Relaxed structures from a DFT study of these cases:
- the reaction O-H* + HfCp2Me2 → O-Hf(C5H5)2Me* + CH4 (HfCp2Me2 = bis(cyclopentadienyl)dimethylhafnium) at a full inhibitor layer of (dimethylamino)trimethylsilane (bound by SiMe3(NMe2) + H* → SiC3H9* + C2H7N; 2.8 per nm²), less one molecule per cell, on amorphous SiO2 with 4.1 OH per nm²
- bis(cyclopentadienyl)dimethylhafnium adsorbed on a full inhibitor layer of (dimethylamino)trimethylsilane (bound by SiMe3(NMe2) + H* → SiC3H9* + C2H7N; 2.8 per nm²), less one molecule per cell, on amorphous SiO2 with 4.1 OH per nm²
- the reaction O-[C3H9Si]* + HfCp2Me2 → O-Hf(C5H5)2Me* + [C3H9Si]Me (HfCp2Me2 = bis(cyclopentadienyl)dimethylhafnium) at a full inhibitor layer of (dimethylamino)trimethylsilane (bound by SiMe3(NMe2) + H* → SiC3H9* + C2H7N; 2.8 per nm²), less one molecule per cell, on amorphous SiO2 with 4.1 OH per nm²
- the reaction O-H* + HfCp2Me2 → O-Hf(C5H5)2Me* + CH4 (HfCp2Me2 = bis(cyclopentadienyl)dimethylhafnium) at a full inhibitor layer of (dimethylamino)trimethylsilane (bound by SiMe3(NMe2) + H* → SiC3H9* + C2H7N; 2.8 per nm²) on amorphous SiO2 with 4.1 OH per nm²
- bis(cyclopentadienyl)dimethylhafnium adsorbed on a full inhibitor layer of (dimethylamino)trimethylsilane (bound by SiMe3(NMe2) + H* → SiC3H9* + C2H7N; 2.8 per nm²) on amorphous SiO2 with 4.1 OH per nm²
- the reaction O-[C3H9Si]* + HfCp2Me2 → O-Hf(C5H5)2Me* + [C3H9Si]Me (HfCp2Me2 = bis(cyclopentadienyl)dimethylhafnium) at a full inhibitor layer of (dimethylamino)trimethylsilane (bound by SiMe3(NMe2) + H* → SiC3H9* + C2H7N; 2.8 per nm²) on amorphous SiO2 with 4.1 OH per nm²

They can include metastable forms and reference structures, such as a clean host or a free molecule. Learned potentials proposed many of the starting structures, and made any amorphous part.

A slab (C24H60HfO60Si33), relaxed in r2SCAN+rVV10 with the first 34 atoms held:
178
Lattice="12.0481 0 0 -0.1842 12.0409 0 0 0 30" pbc="T T F"
H 6.495 8.504 6
H 1.397 2.37 6.221
H 5.891 4.253 6.189
H 11.44 11.547 6.235
O 0.269 11.591 6.618
O 0.771 2.226 6.933
O 8.161 3.645 7.092
H 10.633 4.226 7.212
Si 6.606 3.958 7.436
Si 6.571 8.685 7.449
Si 0.771 0.764 7.654
O 7.192 10.182 7.744
H 2.94 4.14 7.884
Si 9.444 3.98 8.027
O 5.941 2.668 8.148
O 7.549 7.546 8.092
O 5.076 8.57 8.086
O 2.237 0.405 8.21
O 6.488 5.182 8.481
O 9.145 0.083 8.704
O 11.695 0.874 8.784
O 9.067 5.368 8.81
O 3.884 10.753 8.875
O 9.703 2.679 8.951
Si 7.654 6.183 8.968
Si 7.948 10.878 9.001
Si 3.326 0.06 9.346
Si 10.2 1.178 9.301
Si 4.285 9.267 9.312
O 8.806 9.659 9.647
O 2.968 8.441 9.835
O 6.863 11.426 10.101
O 5.329 9.28 10.562
O 2.308 11.819 10.685
Si 2.999 4.301 9.331
O 2.933 5.884 9.557
O 4.47 1.167 9.664
Si 5.367 2.518 9.685
O 4.371 3.75 9.987
O 1.767 3.562 10.085
O 7.291 6.464 10.507
Si 2.799 7.057 10.629
O 10.314 1.062 10.898
O 6.487 2.608 10.888
Si 9.193 9.453 11.21
O 1.355 6.895 11.373
O 10.673 10.007 11.442
O 11.677 3.279 11.495
Si 1.245 3.338 11.599
O 4.089 7.081 11.624
O 9.019 7.936 11.725
Si 7.113 11.453 11.721
O 9.021 3.131 11.796
Si 10.439 2.322 11.907
Si 4.974 8.422 11.932
Si 7.669 7.056 11.953
Si 1.969 0.351 12.089
O 7.943 0.828 12.091
Si 7.59 2.398 12.082
O 8.183 10.328 12.102
O 1.956 1.984 12.18
O 0.259 11.937 12.207
O 1.611 4.624 12.541
O 6.412 7.946 12.503
Si 11.467 10.656 12.679
Si 1.112 6.148 12.809
O 5.905 11.243 12.782
H 4.13 4.458 12.921
O 4.011 9.311 12.889
O 7.976 5.862 12.978
O 0.479 9.481 13.043
O 2.663 11.669 13.24
O 10.821 1.812 13.379
O 7.199 2.699 13.637
O 11.704 6.058 13.555
H 3.917 5.953 13.845
O 1.863 7.206 13.817
C 4.225 4.913 13.908
Si 3.337 10.363 13.929
O 10.492 11.223 13.858
H 4.223 1.994 14.005
H 10.408 4.184 13.985
H 5.29 4.908 14.165
Si 1.122 8.609 14.236
Si 8.647 5.537 14.42
Si 5.977 11.186 14.432
Si 10.5 0.691 14.506
H 1.231 2.938 14.495
O 9.58 4.204 14.472
H 5.952 7.129 14.7
O 9.58 6.829 14.792
O 2.268 9.551 14.858
O 4.463 10.896 14.932
O 6.545 0.566 15.031
O 9.008 1.053 14.987
Si 7.57 1.804 14.986
Si 11.177 6.745 14.981
O 6.922 10.043 15.033
C 4.151 2.243 15.067
O 11.886 8.209 15.144
Si 3.389 3.922 15.248
C 1.545 3.6 15.302
H 0.887 4.464 15.327
H 4.584 7.991 15.418
H 5.157 2.271 15.462
O 7.503 5.299 15.521
H 3.632 1.428 15.562
C 5.586 7.593 15.61
H 2.208 0.019 15.71
O 11.533 0.832 15.719
H 7.399 4.368 15.811
H 1.365 3.047 16.231
H 9.111 8.83 16.247
O 7.331 2.697 16.313
O 11.568 5.957 16.332
Si 6.651 8.952 16.269
H 5.488 6.805 16.354
H 2.216 7.346 16.675
H 3.591 5.84 16.784
H 11.283 9.92 16.781
C 1.801 11.93 16.768
C 3.864 4.788 16.856
C 8.329 8.512 16.936
H 4.949 4.748 17
H 2.094 10.916 17.04
Si 0.181 0.211 17.09
H 8.458 7.446 17.116
H 2.617 0.578 17.329
H 9.572 4.324 17.311
H 5.439 0.159 17.419
H 4.2 2.489 17.442
H 1.258 8.626 17.417
C 1.607 7.601 17.544
H 4.698 10 17.465
C 11.18 10.681 17.557
H 3.385 4.39 17.749
C 5.696 9.641 17.716
H 10.117 10.847 17.736
H 8.196 0.026 17.799
H 9.529 1.18 17.753
H 7.288 5.649 17.786
Si 0.176 6.425 17.805
H 8.479 9.033 17.885
H 11.604 2.39 18.047
H 1.286 4.208 18.067
C 9.002 4.298 18.229
H 6.242 10.423 18.24
C 5.407 0.834 18.258
C 8.659 0.864 18.334
C 4.753 2.078 18.263
Hf 7.214 2.565 18.349
C 0.038 1.495 18.441
H 2.267 7.579 18.416
H 10.548 8.162 18.402
H 5.58 8.81 18.422
C 7.79 4.992 18.479
H 11.618 10.282 18.477
C 0.741 4.901 18.703
H 1.019 1.789 18.819
C 10.944 7.259 18.863
H 11.94 4.371 19.135
H 10.109 6.593 19.09
H 9.017 0.487 19.295
H 11.495 1.129 19.282
C 9.298 3.532 19.378
C 6.027 0.669 19.521
C 4.973 2.698 19.512
H 10.144 2.881 19.508
H 1.399 5.194 19.527
H 4.585 3.657 19.816
C 7.353 4.659 19.779
H 11.413 7.546 19.81
H 6.427 11.863 19.842
C 5.757 1.817 20.295
C 8.277 3.747 20.331
H 6.465 5.037 20.26
H 6.091 1.991 21.306
H 8.226 3.298 21.311

A slab (C20H48HfO60Si32), relaxed in r2SCAN+rVV10 with the first 34 atoms held:
161
Lattice="12.0481 0 0 -0.1842 12.0409 0 0 0 30" pbc="T T F"
H 6.495 8.504 6
H 1.397 2.37 6.221
H 5.891 4.253 6.189
H 11.44 11.547 6.235
O 0.269 11.591 6.618
O 0.771 2.226 6.933
O 8.161 3.645 7.092
H 10.633 4.226 7.212
Si 6.606 3.958 7.436
Si 6.571 8.685 7.449
Si 0.771 0.764 7.654
O 7.192 10.182 7.744
H 2.94 4.14 7.884
Si 9.444 3.98 8.027
O 5.941 2.668 8.148
O 7.549 7.546 8.092
O 5.076 8.57 8.086
O 2.237 0.405 8.21
O 6.488 5.182 8.481
O 9.145 0.083 8.704
O 11.695 0.874 8.784
O 9.067 5.368 8.81
O 3.884 10.753 8.875
O 9.703 2.679 8.951
Si 7.654 6.183 8.968
Si 7.948 10.878 9.001
Si 3.326 0.06 9.346
Si 10.2 1.178 9.301
Si 4.285 9.267 9.312
O 8.806 9.659 9.647
O 2.968 8.441 9.835
O 6.863 11.426 10.101
O 5.329 9.28 10.562
O 2.308 11.819 10.685
Si 3.013 4.306 9.328
O 3.039 5.9 9.478
O 4.474 1.159 9.662
Si 5.362 2.514 9.664
O 4.368 3.734 9.991
O 1.781 3.627 10.139
O 7.318 6.468 10.513
Si 2.855 7.029 10.587
O 6.538 2.643 10.782
O 10.346 1.084 10.904
Si 9.193 9.492 11.217
O 1.403 6.78 11.28
O 10.659 10.076 11.475
O 11.739 3.266 11.579
O 4.12 7.06 11.614
Si 1.31 3.332 11.662
O 9.042 7.974 11.724
Si 7.103 11.49 11.726
O 9.056 3.167 11.761
Si 10.459 2.339 11.922
Si 4.998 8.406 11.933
O 7.934 0.879 12.042
Si 7.604 2.455 11.99
Si 7.712 7.07 11.952
Si 1.979 0.327 12.101
O 8.165 10.355 12.104
O 2.003 1.955 12.195
O 0.269 11.93 12.295
O 6.439 7.937 12.508
O 1.728 4.581 12.642
Si 1.175 6.114 12.748
Si 11.411 10.69 12.761
O 5.907 11.305 12.81
O 4.05 9.284 12.912
O 8.087 5.9 12.977
O 0.321 9.464 13.216
O 2.682 11.61 13.213
O 10.724 1.852 13.436
O 11.722 6.05 13.38
O 7.084 2.841 13.475
O 1.907 7.214 13.712
Si 3.338 10.32 13.937
O 10.403 11.295 13.894
H 10.221 3.922 14.118
Si 1.124 8.543 14.272
Si 10.258 0.74 14.531
Si 8.64 5.553 14.459
Si 5.887 11.383 14.461
O 9.396 4.117 14.568
O 8.698 1.046 14.802
Si 7.362 1.973 14.848
O 6.168 0.879 14.915
Si 11.311 6.529 14.909
O 9.711 6.71 14.897
H 5.947 7.471 14.858
O 2.266 9.514 14.866
O 4.42 10.908 14.952
H 1.868 0.428 15.226
O 6.919 10.41 15.214
O -0.017 7.954 15.256
O 7.416 5.503 15.495
H 4.551 8.232 15.645
H 7.21 4.579 15.75
C 5.582 7.9 15.788
O 11.049 0.926 15.914
O 11.853 5.488 16.011
H 11.252 10.026 16.041
O 7.252 2.92 16.137
C 1.791 0.628 16.295
H 2.825 6.039 16.288
H 8.933 8.421 16.334
H 2.037 1.681 16.447
Si 6.61 9.305 16.441
H 4.362 3.443 16.53
H 5.562 7.09 16.521
H 2.559 0.033 16.795
H 2.248 7.617 16.828
Si 0.1 0.205 16.932
H 4.826 0.861 16.996
C 11.657 10.418 16.971
C 2.296 6.559 17.091
C 8.284 8.853 17.095
H 9.646 4.223 17.184
H 0.527 9.871 17.198
Si 0.625 5.804 17.439
C 4.583 3.005 17.493
H 8.75 9.77 17.466
H 4.748 10.6 17.509
H 7.395 0.145 17.614
H 1.345 3.444 17.625
C 4.829 1.64 17.741
H 8.971 0.909 17.783
H 7.653 5.89 17.837
H 10.935 10.184 17.756
H 8.222 8.152 17.932
C 5.604 10.017 17.854
H 2.912 6.483 17.993
H 11.343 7.832 17.953
Hf 7.018 2.847 18.134
C 9.098 4.22 18.116
C 7.977 0.831 18.235
C 0.853 4.169 18.275
H 5.202 9.168 18.418
C 8.033 5.094 18.46
C 11.628 6.926 18.492
H 6.192 10.622 18.543
H 11.925 3.775 18.558
C 11.937 0.756 18.697
C 4.752 3.712 18.706
H 4.64 4.777 18.839
H 10.714 6.419 18.81
H 0.083 1.808 18.884
H 10.943 0.494 19.067
C 5.132 1.491 19.115
H 8.092 0.371 19.222
H 9.975 2.5 19.216
C 9.263 3.307 19.177
H 1.454 4.265 19.182
H 0.61 0.182 19.289
H 0.124 7.233 19.39
H 5.369 0.563 19.611
C 5.081 2.768 19.715
C 7.564 4.726 19.741
C 8.306 3.608 20.176
H 6.756 5.199 20.277
H 5.268 2.99 20.755
H 8.171 3.073 21.104

A slab (C21H52HfO60Si32), relaxed in r2SCAN+rVV10 with the first 34 atoms held:
166
Lattice="12.0481 0 0 -0.1842 12.0409 0 0 0 30" pbc="T T F"
H 6.495 8.504 6
H 1.397 2.37 6.221
H 5.891 4.253 6.189
H 11.44 11.547 6.236
O 0.269 11.591 6.618
O 0.771 2.226 6.933
O 8.161 3.645 7.092
H 10.633 4.226 7.212
Si 6.606 3.958 7.436
Si 6.571 8.685 7.449
Si 0.771 0.764 7.654
O 7.192 10.182 7.744
H 2.94 4.14 7.884
Si 9.444 3.98 8.027
O 5.941 2.668 8.148
O 7.549 7.546 8.092
O 5.076 8.57 8.086
O 2.237 0.405 8.21
O 6.488 5.182 8.481
O 9.145 0.083 8.704
O 11.695 0.874 8.784
O 9.067 5.368 8.81
O 3.884 10.753 8.875
O 9.703 2.679 8.951
Si 7.654 6.183 8.968
Si 7.948 10.878 9.001
Si 3.326 0.06 9.346
Si 10.2 1.178 9.301
Si 4.285 9.267 9.312
O 8.806 9.659 9.647
O 2.968 8.441 9.835
O 6.863 11.426 10.101
O 5.329 9.28 10.562
O 2.308 11.819 10.685
Si 3.013 4.299 9.329
O 3.039 5.895 9.46
O 4.473 1.159 9.662
Si 5.36 2.513 9.661
O 4.374 3.737 9.992
O 1.794 3.615 10.15
O 7.283 6.452 10.514
Si 2.863 7.021 10.572
O 6.539 2.632 10.776
O 10.337 1.09 10.906
Si 9.215 9.47 11.207
O 1.417 6.789 11.268
O 10.701 9.997 11.477
O 11.737 3.265 11.569
O 4.139 7.042 11.589
O 9.047 3.175 11.75
Si 1.304 3.325 11.671
O 9.007 7.953 11.699
Si 7.118 11.466 11.72
Si 10.453 2.356 11.924
Si 7.664 7.08 11.94
Si 4.969 8.412 11.921
Si 7.608 2.451 11.977
Si 1.991 0.299 12.127
O 7.905 0.868 12.077
O 8.208 10.359 12.09
O 1.975 1.932 12.204
O 0.302 11.839 12.353
O 6.41 7.974 12.529
O 1.708 4.587 12.64
Si 1.184 6.134 12.738
Si 11.395 10.625 12.796
O 5.923 11.204 12.788
O 3.987 9.262 12.88
O 7.965 5.956 13.051
O 11.719 6.165 13.317
O 2.729 11.625 13.257
O 10.689 1.842 13.425
O 0.233 9.39 13.355
O 7.112 2.853 13.468
O 1.953 7.207 13.705
O 10.305 11.265 13.826
Si 3.349 10.296 13.955
Si 1.144 8.488 14.343
Si 5.933 11.309 14.434
Si 10.247 0.705 14.493
Si 8.328 6.203 14.622
O 9.692 7.085 14.689
O 6.126 0.831 14.824
Si 7.309 1.922 14.802
H 4.273 3.575 14.803
H 5.305 5.014 14.83
Si 11.218 6.587 14.831
H 6.654 7.646 14.806
O 8.71 1.104 14.864
H 0.576 3.288 14.852
O 2.275 9.503 14.889
O 4.51 10.752 14.959
H 1.774 2.004 15.093
O 7.097 10.478 15.161
O 7.104 6.983 15.343
O 8.704 4.853 15.413
O 0.114 7.805 15.391
C 4.713 4.339 15.451
C 1.122 2.719 15.606
H 8.049 4.183 15.705
O 11.145 0.745 15.814
H 3.891 4.917 15.882
O 11.367 5.359 15.863
H 10.542 4.865 15.985
O 7.103 2.887 16.082
H 1.762 3.418 16.148
H 9.226 8.581 16.388
H 9.89 10.213 16.52
Si -0.013 1.797 16.754
Si 5.724 3.572 16.811
H 2.743 7.049 16.847
Si 7.45 10.262 16.794
C 9.141 9.525 16.921
H 4.427 1.459 17.01
H 9.969 3.163 17.04
H 6.028 8.226 17.077
H 1.746 0.202 17.449
H 8.433 0.512 17.388
H 2.508 9.419 17.416
H 0.955 5.169 17.478
H 6.854 5.662 17.521
H 11.885 9.302 17.515
H 5.152 9.708 17.509
H 6.676 0.389 17.559
C 6.119 9.2 17.557
C 4.72 2.272 17.678
C 10.792 2.836 17.681
C 7.433 11.895 17.692
C 2.696 6.511 17.782
C 1.007 0.827 17.956
H 3.803 2.752 18.038
C 6.432 4.786 18.018
H 9.382 9.344 17.973
H 11.233 3.722 18.142
C 1.77 5.493 18.107
H 10.986 6.759 18.169
C 1.904 9.522 18.304
C 0.494 9.479 18.352
H 5.23 1.85 18.546
H 10.347 2.234 18.478
H 0.406 0.176 18.593
H 1.554 1.518 18.605
H 7.222 4.313 18.608
H 6.357 9.032 18.611
H 5.655 5.13 18.702
H 7.544 11.698 18.763
C 3.556 6.695 18.896
H 4.374 7.398 18.952
C 11.273 6.716 19.226
C 2.056 5.05 19.417
H 11.171 5.672 19.541
Hf 1.302 7.468 19.611
C 2.381 9.723 19.622
C 0.098 9.675 19.697
H 10.537 7.304 19.784
C 3.16 5.786 19.903
H 3.418 9.798 19.917
H 1.493 4.315 19.974
H 11.132 9.673 20.064
C 1.261 9.832 20.48
H 3.603 5.69 20.882
H 1.294 9.981 21.547
C 1.252 7.158 21.832
H 1.146 6.095 22.073
H 0.388 7.68 22.259
H 2.136 7.519 22.369

A slab (C21H52HfO60Si32), relaxed in r2SCAN+rVV10 with the first 34 atoms held:
166
Lattice="12.0481 0 0 -0.1842 12.0409 0 0 0 30" pbc="T T F"
H 6.495 8.504 6
H 1.397 2.37 6.221
H 5.891 4.253 6.189
H 11.44 11.547 6.236
O 0.269 11.591 6.618
O 0.771 2.226 6.933
O 8.161 3.645 7.092
H 10.633 4.226 7.212
Si 6.606 3.958 7.436
Si 6.571 8.685 7.449
Si 0.771 0.764 7.654
O 7.192 10.182 7.744
H 2.94 4.14 7.884
Si 9.444 3.98 8.027
O 5.941 2.668 8.148
O 7.549 7.546 8.092
O 5.076 8.57 8.086
O 2.237 0.405 8.21
O 6.488 5.182 8.481
O 9.145 0.083 8.704
O 11.695 0.874 8.784
O 9.067 5.368 8.81
O 3.884 10.753 8.875
O 9.703 2.679 8.951
Si 7.654 6.183 8.968
Si 7.948 10.878 9.001
Si 3.326 0.06 9.346
Si 10.2 1.178 9.301
Si 4.285 9.267 9.312
O 8.806 9.659 9.647
O 2.968 8.441 9.835
O 6.863 11.426 10.101
O 5.329 9.28 10.562
O 2.308 11.819 10.685
Si 3.013 4.299 9.329
O 3.033 5.895 9.46
O 4.473 1.161 9.662
Si 5.359 2.515 9.66
O 4.375 3.74 9.991
O 1.797 3.61 10.153
O 7.28 6.455 10.512
Si 2.862 7.021 10.573
O 6.541 2.638 10.771
O 10.338 1.094 10.906
Si 9.213 9.471 11.208
O 1.42 6.784 11.276
O 10.702 9.99 11.48
O 11.739 3.269 11.566
O 4.14 7.04 11.586
Si 1.307 3.321 11.673
O 9.003 7.955 11.701
Si 7.117 11.471 11.72
O 9.047 3.178 11.756
Si 10.455 2.361 11.923
Si 7.661 7.08 11.939
Si 4.969 8.411 11.922
Si 7.605 2.457 11.976
Si 1.994 0.294 12.13
O 7.904 0.874 12.069
O 8.21 10.365 12.089
O 1.971 1.928 12.211
O 0.308 11.829 12.354
O 6.409 7.972 12.531
O 1.716 4.58 12.646
Si 1.193 6.127 12.746
Si 11.398 10.618 12.798
O 5.921 11.213 12.786
O 3.985 9.259 12.879
O 7.963 5.947 13.041
O 11.729 6.14 13.331
O 2.734 11.622 13.26
O 10.701 1.847 13.424
O 0.23 9.382 13.365
O 7.094 2.854 13.463
O 1.954 7.204 13.714
O 10.312 11.268 13.825
Si 3.352 10.291 13.96
Si 1.148 8.486 14.354
Si 5.933 11.315 14.432
Si 10.237 0.708 14.48
Si 8.34 6.172 14.609
O 9.694 7.068 14.674
O 6.108 0.837 14.828
O 8.694 1.093 14.824
Si 7.299 1.919 14.791
Si 11.222 6.582 14.834
H 6.641 7.58 14.846
O 2.277 9.503 14.895
H 4.324 3.617 14.983
O 4.519 10.741 14.959
H 0.72 3.261 15.059
H 5.297 5.094 15.06
O 7.116 10.502 15.144
H 1.873 1.934 15.275
O 8.745 4.81 15.372
O 7.117 6.92 15.362
O 0.114 7.799 15.399
H 8.091 4.146 15.68
C 4.75 4.364 15.659
O 11.098 0.765 15.821
C 1.21 2.628 15.8
O 11.362 5.376 15.899
H 10.549 4.848 15.962
O 7.143 2.873 16.084
H 3.921 4.886 16.144
H 9.289 8.632 16.263
H 1.833 3.278 16.421
H 9.971 10.245 16.486
Si -0.023 1.698 16.833
C 9.21 9.547 16.845
Si 7.52 10.287 16.766
Si 5.833 3.553 16.93
H 3.171 7.599 16.975
H 6.165 8.223 17.122
H 4.542 1.441 17.151
H 10.034 3.152 17.152
H 1.165 5.809 17.15
H 8.537 0.527 17.353
H 1.257 11.842 17.447
H 5.232 9.685 17.491
H 6.784 0.42 17.566
H 6.998 5.628 17.64
C 6.219 9.219 17.56
C 3.05 6.845 17.74
C 7.538 11.917 17.672
C 4.862 2.242 17.821
C 10.864 2.816 17.78
C 1.991 5.915 17.835
H 11.283 7.093 17.906
H 9.441 9.306 17.886
C 0.837 0.529 17.993
C 6.682 4.699 18.119
H 3.962 2.718 18.224
H 11.374 3.704 18.16
H 2.389 9.738 18.187
H 7.568 4.206 18.529
H 10.423 2.285 18.628
H 6.454 9.104 18.623
H -0.068 12.02 18.604
H 1.508 1.062 18.673
H 5.404 1.801 18.66
H 11.726 9.6 18.735
H 7.674 11.709 18.738
C 3.913 6.644 18.841
H 6.025 4.956 18.949
C 11.435 7.406 18.927
C 2.203 5.137 19.003
H 4.794 7.225 19.062
C 2.539 9.472 19.24
H 1.568 4.338 19.358
C 11.65 8.73 19.368
H 3.622 9.477 19.411
C 3.396 5.585 19.618
Hf 1.722 7.457 19.793
H 2.099 10.276 19.839
H 11.311 5.49 20.063
C 11.458 6.56 20.065
H 3.819 5.205 20.535
C 11.807 8.704 20.772
C 11.68 7.367 21.204
H -0.017 9.553 21.4
H 3.679 7.504 21.82
C 2.589 7.399 21.861
H 11.769 7.02 22.222
H 2.381 6.481 22.421
H 2.199 8.229 22.461

A slab (C21H52HfO60Si32), relaxed in r2SCAN+rVV10 with the first 34 atoms held:
166
Lattice="12.0481 0 0 -0.1842 12.0409 0 0 0 30" pbc="T T F"
H 6.495 8.504 6
H 1.397 2.37 6.221
H 5.891 4.253 6.189
H 11.44 11.547 6.236
O 0.269 11.591 6.618
O 0.771 2.226 6.933
O 8.161 3.645 7.092
H 10.633 4.226 7.212
Si 6.606 3.958 7.436
Si 6.571 8.685 7.449
Si 0.771 0.764 7.654
O 7.192 10.182 7.744
H 2.94 4.14 7.884
Si 9.444 3.98 8.027
O 5.941 2.668 8.148
O 7.549 7.546 8.092
O 5.076 8.57 8.086
O 2.237 0.405 8.21
O 6.488 5.182 8.481
O 9.145 0.083 8.704
O 11.695 0.874 8.784
O 9.067 5.368 8.81
O 3.884 10.753 8.875
O 9.703 2.679 8.951
Si 7.654 6.183 8.968
Si 7.948 10.878 9.001
Si 3.326 0.06 9.346
Si 10.2 1.178 9.301
Si 4.285 9.267 9.312
O 8.806 9.659 9.647
O 2.968 8.441 9.835
O 6.863 11.426 10.101
O 5.329 9.28 10.562
O 2.308 11.819 10.685
Si 3.017 4.3 9.327
O 3.049 5.897 9.444
O 4.473 1.16 9.661
Si 5.359 2.514 9.659
O 4.376 3.738 9.994
O 1.798 3.615 10.15
O 7.284 6.455 10.514
Si 2.868 7.016 10.562
O 6.544 2.636 10.763
O 10.337 1.097 10.907
O 1.421 6.768 11.249
Si 9.21 9.475 11.212
O 10.692 10.006 11.498
O 11.737 3.273 11.555
O 4.143 7.036 11.58
Si 1.305 3.321 11.669
O 9.006 7.956 11.703
Si 7.111 11.472 11.721
O 9.042 3.182 11.756
Si 10.452 2.369 11.919
Si 7.666 7.078 11.942
Si 4.971 8.406 11.92
Si 7.6 2.458 11.973
Si 1.994 0.291 12.131
O 7.901 0.875 12.069
O 8.199 10.362 12.092
O 1.968 1.926 12.205
O 0.31 11.825 12.366
O 6.409 7.967 12.532
O 1.716 4.577 12.644
Si 1.192 6.125 12.724
Si 11.384 10.631 12.821
O 5.915 11.217 12.789
O 3.985 9.253 12.878
O 7.974 5.947 13.042
O 11.726 6.145 13.3
O 2.735 11.616 13.259
O 10.701 1.867 13.423
O 7.067 2.86 13.45
O 0.193 9.384 13.403
O 1.952 7.213 13.678
O 10.309 11.3 13.849
Si 3.35 10.283 13.959
Si 1.14 8.472 14.349
Si 5.928 11.316 14.437
Si 10.222 0.748 14.491
Si 8.351 6.153 14.614
O 9.711 7.039 14.694
O 6.093 0.84 14.83
O 8.673 1.124 14.815
Si 7.271 1.935 14.787
Si 11.238 6.541 14.822
H 6.648 7.559 14.867
O 2.27 9.492 14.889
H 4.245 3.641 14.954
H 5.231 5.111 15.035
O 4.514 10.735 14.96
H 1.943 1.767 15.118
O 7.112 10.505 15.15
H 0.924 3.206 15.315
O 8.75 4.779 15.359
O 7.13 6.897 15.374
O 0.139 7.745 15.402
C 4.682 4.38 15.632
H 8.086 4.133 15.691
O 11.048 0.851 15.846
C 1.417 2.389 15.849
H 10.552 4.762 15.845
O 11.378 5.278 15.824
O 7.097 2.9 16.071
H 3.858 4.905 16.127
H 9.263 8.565 16.388
H 9.952 10.189 16.385
H 2.172 2.837 16.501
Si 0.202 1.396 16.846
Si 7.519 10.288 16.772
H 1.278 11.308 16.807
Si 5.775 3.577 16.901
C 9.207 9.544 16.859
H 4.529 1.44 17.132
H 2.452 7.568 17.248
H 6.158 8.224 17.153
H 8.546 0.53 17.332
H 1.106 5.244 17.398
H 5.224 9.694 17.481
H 6.795 0.432 17.555
H 7.059 5.593 17.561
C 6.21 9.229 17.573
C 0.819 11.928 17.583
H 10.975 3.327 17.75
C 7.546 11.926 17.664
C 4.848 2.241 17.804
H 0.314 8.793 17.791
H 9.494 9.427 17.908
H 11.047 6.464 17.958
C 2.604 6.793 17.985
C 6.566 4.769 18.081
C 1.896 5.564 18.063
H 0.078 11.318 18.106
C 11.43 2.425 18.166
H 3.952 2.69 18.243
H 1.786 0.156 18.297
H 5.43 1.807 18.619
H 6.434 9.13 18.64
H 10.646 1.852 18.667
H 7.307 4.256 18.701
H 5.811 5.2 18.741
C -0.126 8.383 18.686
H 7.688 11.731 18.731
C 11.216 7.154 18.771
H 0.096 2.744 18.93
C 3.55 6.822 19.033
C 2.415 4.841 19.162
H 4.229 7.632 19.252
H 2.069 3.881 19.514
C 3.425 5.622 19.767
C -0.136 8.979 19.967
Hf 1.251 6.877 20.087
C 10.775 7 20.104
H 0.34 9.909 20.239
H 10.229 6.157 20.499
H 3.976 5.363 20.659
C 11.214 8.12 20.844
H 2.798 9.134 20.93
H 0.135 4.494 21.226
C 2.399 8.248 21.437
C 0.731 5.326 21.619
H 3.256 7.728 21.88
H 11.076 8.274 21.903
H 1.638 4.888 22.051
H 1.768 8.611 22.255
H 0.152 5.768 22.437
